Relaxed structures: Fm-3m Pd(111) on Pnma ScAlO3(110)

13 cells of Pd(111) on 2 of ScAlO3(110), with [13-4] along [001]; the film is strained by +3.2% and −0.9% in the plane and −0.9% along its normal. The learned potential PET-MAD placed the film on the substrate, for up to three pairs of terminations. DFT then relaxed up to 6 Å on each side of the interface, with the rest of the substrate held and the rest of the film rigid, and the same atoms of each slab alone.

The interface (Al36O108Pd78Sc36), relaxed in r2SCAN+rVV10:
258
Lattice="-9.8511 0 0 -4.9255 -8.8816 0 0 0 46.08" pbc="T T F"
O -7.998 -2.053 7.057
O -3.072 -2.053 7.057
O -5.65 -0.618 7.5
O -0.724 -0.618 7.5
O -10.907 -4.448 7.647
O -5.982 -4.448 7.647
Sc -9.768 -2.487 7.55
Sc -4.843 -2.487 7.55
Al -7.2 -1.124 8.309
Al -2.274 -1.124 8.309
Al -9.748 -5.389 8.542
Al -4.823 -5.389 8.542
O -13.495 -6.671 8.653
O -8.569 -6.671 8.653
Sc -9.816 -8.366 9.028
Sc -4.891 -8.366 9.028
O -9.031 -3.86 9.159
O -4.105 -3.86 9.159
O -6.333 -2.343 9.368
O -1.407 -2.343 9.368
O -8.812 -1.266 9.423
O -3.886 -1.266 9.423
O -11.799 -8.571 9.501
O -6.874 -8.571 9.501
Sc -12.01 -4.211 9.465
Sc -7.085 -4.211 9.465
O -10.881 -6.083 9.758
O -5.956 -6.083 9.758
Al -12.416 -7.014 10.322
Al -7.49 -7.014 10.322
Al -9.761 -2.579 10.434
Al -4.835 -2.579 10.434
O -13.892 -7.948 10.966
O -8.966 -7.948 10.966
O -8.021 -5.417 11.161
O -3.095 -5.417 11.161
Sc -7.483 -0.877 11.186
Sc -2.558 -0.877 11.186
O -10.764 -3.908 11.378
O -5.838 -3.908 11.378
O -8.318 -2.777 11.54
O -3.392 -2.777 11.54
O -10.434 -1.257 11.633
O -5.509 -1.257 11.633
Sc -9.978 -5.824 11.749
Sc -5.052 -5.824 11.749
O -11.407 -7.599 11.924
O -6.481 -7.599 11.924
Al -9.86 -8.554 12.501
Al -4.935 -8.554 12.501
Al -7.398 -4.112 12.458
Al -2.472 -4.112 12.458
O -8.329 -0.615 13.062
O -3.404 -0.615 13.062
Sc -9.747 -2.439 13.256
Sc -4.822 -2.439 13.256
O -9.266 -6.962 13.369
O -4.34 -6.962 13.369
O -11.373 -5.395 13.528
O -6.447 -5.395 13.528
O -8.91 -4.353 13.574
O -3.984 -4.353 13.574
O -6.803 -2.786 13.733
O -1.878 -2.786 13.733
Sc -12.21 -7.309 13.846
Sc -7.285 -7.309 13.846
O -5.867 -0.251 14.039
O -0.941 -0.251 14.039
Al -9.851 -5.642 14.607
Al -4.926 -5.642 14.607
Al -7.388 -1.201 14.607
Al -2.463 -1.201 14.607
O -8.91 -2.151 15.175
O -3.984 -2.151 15.175
Sc -7.492 -3.975 15.368
Sc -2.567 -3.975 15.368
O -12.899 -8.498 15.481
O -7.973 -8.498 15.481
O -10.792 -6.931 15.64
O -5.867 -6.931 15.64
O -8.329 -5.889 15.686
O -3.404 -5.889 15.686
O -10.436 -4.322 15.845
O -5.511 -4.322 15.845
Sc -9.955 -8.845 15.958
Sc -5.029 -8.845 15.958
O -6.447 -1.787 16.152
O -1.522 -1.787 16.152
Al -12.314 -7.178 16.719
Al -7.388 -7.178 16.719
Al -9.851 -2.737 16.719
Al -4.926 -2.737 16.719
O -8.329 -3.687 17.287
O -3.404 -3.687 17.287
Sc -9.747 -5.511 17.48
Sc -4.822 -5.511 17.48
O -9.266 -1.153 17.594
O -4.34 -1.153 17.594
O -11.373 -8.467 17.753
O -6.447 -8.467 17.753
O -13.836 -7.425 17.798
O -8.91 -7.425 17.798
O -11.729 -5.858 17.957
O -6.803 -5.858 17.957
Sc -7.284 -1.5 18.071
Sc -2.359 -1.5 18.071
O -10.792 -3.323 18.264
O -5.867 -3.323 18.264
Al -9.851 -8.714 18.832
Al -4.926 -8.714 18.832
Al -7.388 -4.273 18.832
Al -2.463 -4.273 18.832
O -8.91 -5.224 19.399
O -3.985 -5.224 19.399
Sc -12.418 -7.047 19.593
Sc -7.492 -7.047 19.593
O -7.973 -2.689 19.706
O -3.048 -2.689 19.706
O -5.867 -1.121 19.865
O -0.941 -1.121 19.865
O -8.329 -0.08 19.91
O -3.404 -0.08 19.91
O -10.436 -7.394 20.07
O -5.511 -7.394 20.07
Sc -9.955 -3.036 20.183
Sc -5.029 -3.036 20.183
O -11.373 -4.859 20.376
O -6.447 -4.859 20.376
Al -9.841 -5.81 20.936
Al -4.909 -5.807 20.935
Al -7.387 -1.351 20.969
Al -2.462 -1.356 20.966
O -13.222 -6.766 21.521
O -8.301 -6.762 21.512
Sc -9.739 -8.528 21.738
Sc -4.813 -8.52 21.738
O -9.283 -4.214 21.797
O -4.325 -4.21 21.801
O -6.456 -2.668 21.931
O -1.544 -2.684 21.933
O -8.947 -1.554 22.055
O -4.011 -1.562 22.064
Sc -12.206 -4.607 22.241
Sc -7.301 -4.586 22.224
O -1.862 -0.056 22.244
O -6.78 -0.053 22.263
O -10.736 -6.411 22.482
O -5.805 -6.432 22.454
Al -9.929 -2.881 23.009
Al -4.987 -2.893 23.027
Al -12.222 -7.357 23.14
Al -7.306 -7.349 23.111
O -8.858 -8.236 23.738
O -13.759 -8.27 23.77
O -12.854 -5.787 23.902
O -7.922 -5.784 23.888
O -5.949 -4.252 23.948
Sc -7.599 -1.248 23.932
Sc -2.708 -1.199 23.915
O -10.872 -4.231 24.045
O -8.41 -3.143 24.016
O -3.486 -3.119 24.109
O -10.624 -1.601 24.347
O -5.631 -1.562 24.349
Sc -9.886 -6.088 24.431
Sc -4.985 -6.108 24.387
O -11.189 -7.723 24.728
O -6.268 -7.75 24.677
Al -7.52 -4.383 24.999
Al -2.645 -4.42 25.064
Al -0.086 -0.064 25.159
Al -4.999 -0.021 25.181
O -8.597 -1.147 25.733
Sc -9.854 -2.969 25.82
O -3.597 -0.991 25.766
O -4.223 -4.889 25.896
O -9.033 -4.847 25.907
Sc -4.874 -2.876 25.901
O -6.764 -3.374 26.194
O -11.719 -3.595 26.414
Pd -5.259 -8.415 27.694
Pd -9.773 -7.213 27.734
Pd -2.988 -0.277 27.795
Pd -12.442 -7.788 27.855
Pd -7.118 -6.453 27.902
Pd -4.451 -5.732 27.868
Pd -8.307 -1.527 27.891
Pd -5.661 -0.922 27.898
Pd -11.653 -5.144 27.972
Pd -9.067 -4.482 28.045
Pd -10.949 -2.207 28.102
Pd -6.476 -3.704 28.152
Pd -3.754 -2.969 28.211
Pd -9.477 -8.656 30.144
Pd -6.832 -8.018 30.074
Pd -4.186 -7.277 30.071
Pd -11.36 -6.63 30.106
Pd -8.724 -5.98 30.197
Pd -6.085 -5.262 30.197
Pd -10.657 -3.885 30.233
Pd -8.046 -3.15 30.219
Pd -9.866 -1.081 30.17
Pd -7.215 -0.446 30.165
Pd -3.431 -4.619 30.257
Pd -5.349 -2.489 30.276
Pd -2.676 -1.772 30.307
Pd -13.711 -8.844 32.368
Pd -11.052 -8.173 32.376
Pd -8.39 -7.508 32.388
Pd -5.752 -6.828 32.355
Pd -12.949 -6.164 32.395
Pd -10.306 -5.466 32.389
Pd -7.661 -4.755 32.401
Pd -5.009 -4.094 32.423
Pd -2.357 -3.403 32.433
Pd -9.567 -2.695 32.415
Pd -6.918 -2.012 32.406
Pd -4.256 -1.325 32.437
Pd -1.575 -0.636 32.416
Pd -5.415 -8.393 34.61
Pd -12.614 -7.71 34.61
Pd -9.962 -7.027 34.61
Pd -7.31 -6.344 34.61
Pd -4.658 -5.66 34.61
Pd -11.857 -4.977 34.61
Pd -9.204 -4.294 34.61
Pd -6.552 -3.611 34.61
Pd -3.9 -2.928 34.61
Pd -1.248 -2.244 34.61
Pd -8.447 -1.561 34.61
Pd -5.794 -0.878 34.61
Pd -3.142 -0.195 34.61
Pd -9.611 -8.589 36.803
Pd -6.959 -7.906 36.803
Pd -4.306 -7.223 36.803
Pd -11.505 -6.54 36.803
Pd -8.853 -5.856 36.803
Pd -6.201 -5.173 36.803
Pd -3.549 -4.49 36.803
Pd -10.748 -3.807 36.803
Pd -8.095 -3.124 36.803
Pd -5.443 -2.441 36.803
Pd -2.791 -1.757 36.803
Pd -9.99 -1.074 36.803
Pd -7.338 -0.391 36.803
Pd -13.802 -8.788 39.031
Pd -11.149 -8.104 39.031
Pd -8.497 -7.421 39.031
Pd -5.845 -6.738 39.031
Pd -13.044 -6.055 39.031
Pd -10.392 -5.372 39.031
Pd -7.739 -4.689 39.031
Pd -5.087 -4.005 39.031
Pd -2.435 -3.322 39.031
Pd -9.634 -2.639 39.031
Pd -6.982 -1.956 39.031
Pd -4.33 -1.272 39.031
Pd -1.677 -0.589 39.031

The strained slab of Fm-3m Pd(111) alone (Pd78), relaxed in r2SCAN+rVV10:
78
Lattice="-9.8511 0 0 -4.9255 -8.8816 0 0 0 25.6" pbc="T T F"
Pd -5.269 -8.472 7.276
Pd -12.468 -7.792 7.277
Pd -9.814 -7.115 7.278
Pd -7.163 -6.426 7.276
Pd -4.513 -5.741 7.276
Pd -11.711 -5.064 7.277
Pd -9.06 -4.379 7.276
Pd -6.408 -3.69 7.274
Pd -3.754 -3.012 7.276
Pd -10.952 -2.328 7.277
Pd -8.302 -1.641 7.276
Pd -5.648 -0.962 7.277
Pd -2.995 -0.28 7.278
Pd -9.489 -8.665 9.507
Pd -6.837 -7.978 9.506
Pd -4.184 -7.295 9.505
Pd -11.382 -6.614 9.506
Pd -8.732 -5.928 9.505
Pd -6.081 -5.244 9.504
Pd -3.428 -4.564 9.505
Pd -10.628 -3.88 9.505
Pd -7.977 -3.195 9.503
Pd -5.323 -2.515 9.505
Pd -2.67 -1.833 9.506
Pd -9.87 -1.146 9.505
Pd -7.216 -0.464 9.506
Pd -13.705 -8.852 11.704
Pd -11.051 -8.169 11.705
Pd -8.399 -7.484 11.704
Pd -5.747 -6.801 11.704
Pd -12.945 -6.119 11.704
Pd -10.293 -5.435 11.704
Pd -7.642 -4.75 11.703
Pd -4.99 -4.07 11.704
Pd -2.338 -3.387 11.704
Pd -9.537 -2.702 11.703
Pd -6.885 -2.02 11.704
Pd -4.232 -1.338 11.705
Pd -1.581 -0.653 11.704
Pd -5.406 -8.36 13.905
Pd -12.605 -7.677 13.905
Pd -9.953 -6.994 13.905
Pd -7.301 -6.311 13.905
Pd -4.648 -5.627 13.905
Pd -11.847 -4.944 13.905
Pd -9.195 -4.261 13.905
Pd -6.543 -3.578 13.905
Pd -3.89 -2.895 13.905
Pd -1.238 -2.211 13.905
Pd -8.437 -1.528 13.905
Pd -5.785 -0.845 13.905
Pd -3.133 -0.162 13.905
Pd -9.601 -8.556 16.097
Pd -6.949 -7.873 16.097
Pd -4.297 -7.19 16.097
Pd -11.496 -6.507 16.097
Pd -8.844 -5.824 16.097
Pd -6.191 -5.14 16.097
Pd -3.539 -4.457 16.097
Pd -10.738 -3.774 16.097
Pd -8.086 -3.091 16.097
Pd -5.434 -2.408 16.097
Pd -2.782 -1.724 16.097
Pd -9.98 -1.041 16.097
Pd -7.328 -0.358 16.097
Pd -13.792 -8.755 18.326
Pd -11.14 -8.072 18.326
Pd -8.488 -7.388 18.326
Pd -5.836 -6.705 18.326
Pd -13.035 -6.022 18.326
Pd -10.382 -5.339 18.326
Pd -7.73 -4.655 18.326
Pd -5.078 -3.972 18.326
Pd -2.426 -3.289 18.326
Pd -9.625 -2.606 18.326
Pd -6.972 -1.923 18.326
Pd -4.32 -1.24 18.326
Pd -1.668 -0.556 18.326

The interface (Al36O108Pd78Sc36), relaxed in r2SCAN+rVV10:
258
Lattice="-9.8511 0 0 -4.9255 -8.8816 0 0 0 46.08" pbc="T T F"
O -7.629 -0.035 7.05
O -2.704 -0.035 7.05
Sc -12.119 -7.002 7.234
Sc -7.193 -7.002 7.234
O -10.145 -7.087 7.396
O -5.219 -7.087 7.396
O -11.508 -4.954 7.668
O -6.582 -4.954 7.668
Al -9.939 -5.512 8.39
Al -5.014 -5.512 8.39
Al -7.407 -1.048 8.42
Al -2.482 -1.048 8.42
O -13.228 -6.512 8.885
O -8.303 -6.512 8.885
O -9.25 -3.971 9.023
O -4.324 -3.971 9.023
Sc -9.705 -8.192 9.118
Sc -4.78 -8.192 9.118
O -6.554 -2.36 9.227
O -1.628 -2.36 9.227
O -8.952 -1.224 9.289
O -4.027 -1.224 9.289
Sc -7.328 -4.299 9.444
Sc -2.403 -4.299 9.444
O -11.67 -8.603 9.509
O -6.744 -8.603 9.509
O -10.742 -6.172 9.889
O -5.816 -6.172 9.889
Al -9.879 -2.611 10.198
Al -4.953 -2.611 10.198
Al -12.295 -7.021 10.471
Al -7.369 -7.021 10.471
O -13.784 -7.998 10.977
O -8.858 -7.998 10.977
O -7.977 -5.427 11.228
O -3.052 -5.427 11.228
Sc -7.499 -0.962 11.181
Sc -2.574 -0.962 11.181
O -10.803 -3.867 11.334
O -5.878 -3.867 11.334
O -8.378 -2.811 11.417
O -3.452 -2.811 11.417
O -10.45 -1.26 11.572
O -5.524 -1.26 11.572
Sc -9.942 -5.729 11.759
Sc -5.017 -5.729 11.759
O -11.359 -7.601 11.951
O -6.433 -7.601 11.951
Al -7.391 -4.093 12.424
Al -2.465 -4.093 12.424
Al -9.854 -8.556 12.479
Al -4.928 -8.556 12.479
O -8.329 -0.615 13.033
O -3.404 -0.615 13.033
Sc -9.747 -2.439 13.227
Sc -4.822 -2.439 13.227
O -9.266 -6.962 13.34
O -4.34 -6.962 13.34
O -11.373 -5.395 13.499
O -6.447 -5.395 13.499
O -8.91 -4.353 13.545
O -3.984 -4.353 13.545
O -6.803 -2.786 13.704
O -1.878 -2.786 13.704
Sc -12.21 -7.309 13.817
Sc -7.285 -7.309 13.817
O -5.867 -0.251 14.01
O -0.941 -0.251 14.01
Al -9.851 -5.642 14.578
Al -4.926 -5.642 14.578
Al -7.388 -1.201 14.578
Al -2.463 -1.201 14.578
O -8.91 -2.151 15.146
O -3.984 -2.151 15.146
Sc -7.492 -3.975 15.339
Sc -2.567 -3.975 15.339
O -12.899 -8.498 15.452
O -7.973 -8.498 15.452
O -10.792 -6.931 15.611
O -5.867 -6.931 15.611
O -8.329 -5.889 15.657
O -3.404 -5.889 15.657
O -10.436 -4.322 15.816
O -5.511 -4.322 15.816
Sc -9.955 -8.845 15.929
Sc -5.029 -8.845 15.929
O -6.447 -1.787 16.123
O -1.522 -1.787 16.123
Al -12.314 -7.178 16.69
Al -7.388 -7.178 16.69
Al -9.851 -2.737 16.69
Al -4.926 -2.737 16.69
O -8.329 -3.687 17.258
O -3.404 -3.687 17.258
Sc -9.747 -5.511 17.451
Sc -4.822 -5.511 17.451
O -9.266 -1.153 17.565
O -4.34 -1.153 17.565
O -11.373 -8.467 17.724
O -6.447 -8.467 17.724
O -13.836 -7.425 17.769
O -8.91 -7.425 17.769
O -11.729 -5.858 17.928
O -6.803 -5.858 17.928
Sc -7.284 -1.5 18.042
Sc -2.359 -1.5 18.042
O -10.792 -3.323 18.235
O -5.867 -3.323 18.235
Al -9.851 -8.714 18.803
Al -4.926 -8.714 18.803
Al -7.388 -4.273 18.803
Al -2.463 -4.273 18.803
O -8.91 -5.224 19.37
O -3.985 -5.224 19.37
Sc -12.418 -7.047 19.564
Sc -7.492 -7.047 19.564
O -7.973 -2.689 19.677
O -3.048 -2.689 19.677
O -5.867 -1.121 19.836
O -0.941 -1.121 19.836
O -8.329 -0.08 19.882
O -3.404 -0.08 19.882
O -10.436 -7.394 20.041
O -5.511 -7.394 20.041
Sc -9.955 -3.036 20.154
Sc -5.029 -3.036 20.154
O -11.373 -4.859 20.347
O -6.447 -4.859 20.347
Al -9.854 -5.799 20.915
Al -4.926 -5.799 20.914
Al -7.386 -1.386 20.936
Al -2.462 -1.385 20.923
O -8.351 -6.761 21.45
O -13.264 -6.747 21.469
Sc -9.751 -8.632 21.631
Sc -4.829 -8.623 21.633
O -9.252 -4.21 21.788
O -4.326 -4.227 21.807
O -6.413 -2.661 21.946
O -1.495 -2.656 21.953
O -8.901 -1.613 22.022
O -3.977 -1.625 22.017
O -6.793 -0.058 22.128
O -1.873 -0.054 22.103
Sc -12.202 -4.532 22.248
Sc -7.286 -4.527 22.231
O -10.834 -6.364 22.449
O -5.916 -6.369 22.432
Al -12.313 -7.359 22.927
Al -7.412 -7.353 22.918
Al -9.825 -2.885 23.146
Al -4.909 -2.891 23.152
O -13.821 -8.255 23.526
O -8.9 -8.279 23.519
Sc -2.511 -1.244 23.805
O -8.068 -5.738 23.901
Sc -7.449 -1.209 23.864
O -12.966 -5.798 24.037
O -10.772 -4.235 24.002
O -5.872 -4.22 24.029
O -3.296 -3.166 24.089
O -8.235 -3.118 24.115
Sc -5.155 -6.116 24.346
O -10.454 -1.557 24.313
O -5.542 -1.562 24.319
O -6.427 -7.964 24.42
Sc -10.022 -6.15 24.373
O -11.32 -7.943 24.464
Al -12.238 -4.366 25.02
Al -7.367 -4.362 25.017
Al -4.845 -0.059 24.998
Al -9.809 -0.026 24.971
O -3.279 -0.749 25.683
O -8.249 -0.584 25.718
Sc -12.493 -7.422 26.019
O -9.413 -7.381 25.967
O -4.634 -7.288 25.958
O -6.722 -5.644 26.033
Sc -7.427 -7.611 26.129
O -11.468 -5.544 26.124
Pd -3.339 -1.72 27.661
Pd -2.633 -4.494 27.779
Pd -5.247 -3.769 27.845
Pd -7.912 -3.19 27.787
Pd -10.572 -2.532 27.943
Pd -5.978 -1.128 27.903
Pd -8.599 -0.606 27.899
Pd -9.813 -5.205 27.995
Pd -6.294 -8.711 28.12
Pd -9.14 -7.928 28.132
Pd -4.53 -6.577 28.055
Pd -7.124 -5.723 28.086
Pd -11.712 -7.322 28.343
Pd -3.677 -3.318 29.978
Pd -6.368 -2.721 30.141
Pd -7.446 -7.431 30.243
Pd -5.565 -5.368 30.242
Pd -8.273 -4.704 30.223
Pd -10.93 -4.051 30.21
Pd -9.029 -2.025 30.179
Pd -1.83 -1.351 30.218
Pd -4.438 -0.64 30.199
Pd -4.75 -8.166 30.253
Pd -12.813 -6.01 30.294
Pd -7.097 -0.073 30.298
Pd -10.098 -6.733 30.368
Pd -5.913 -6.964 32.438
Pd -4.06 -4.867 32.434
Pd -6.715 -4.235 32.424
Pd -9.38 -3.554 32.437
Pd -2.19 -2.872 32.404
Pd -4.811 -2.199 32.368
Pd -7.473 -1.551 32.43
Pd -10.117 -0.828 32.432
Pd -2.912 -0.131 32.429
Pd -10.483 -8.36 32.463
Pd -13.12 -7.651 32.457
Pd -8.564 -6.276 32.475
Pd -11.255 -5.583 32.474
Pd -6.316 -8.52 34.647
Pd -8.968 -7.837 34.647
Pd -11.62 -7.153 34.647
Pd -4.421 -6.47 34.647
Pd -7.073 -5.787 34.647
Pd -9.726 -5.104 34.647
Pd -2.527 -4.421 34.647
Pd -5.179 -3.737 34.647
Pd -7.831 -3.054 34.647
Pd -10.483 -2.371 34.647
Pd -3.285 -1.688 34.647
Pd -5.937 -1.005 34.647
Pd -8.589 -0.321 34.647
Pd -11.971 -8.716 36.84
Pd -4.772 -8.033 36.84
Pd -7.425 -7.349 36.84
Pd -10.077 -6.666 36.84
Pd -12.729 -5.983 36.84
Pd -5.53 -5.3 36.84
Pd -8.182 -4.617 36.84
Pd -10.835 -3.933 36.84
Pd -3.636 -3.25 36.84
Pd -6.288 -2.567 36.84
Pd -8.94 -1.884 36.84
Pd -1.741 -1.201 36.84
Pd -4.394 -0.517 36.84
Pd -10.433 -8.231 39.068
Pd -13.085 -7.548 39.068
Pd -5.886 -6.865 39.068
Pd -8.538 -6.181 39.068
Pd -11.19 -5.498 39.068
Pd -3.992 -4.815 39.068
Pd -6.644 -4.132 39.068
Pd -9.296 -3.449 39.068
Pd -2.097 -2.765 39.068
Pd -4.749 -2.082 39.068
Pd -7.401 -1.399 39.068
Pd -10.054 -0.716 39.068
Pd -2.855 -0.033 39.068
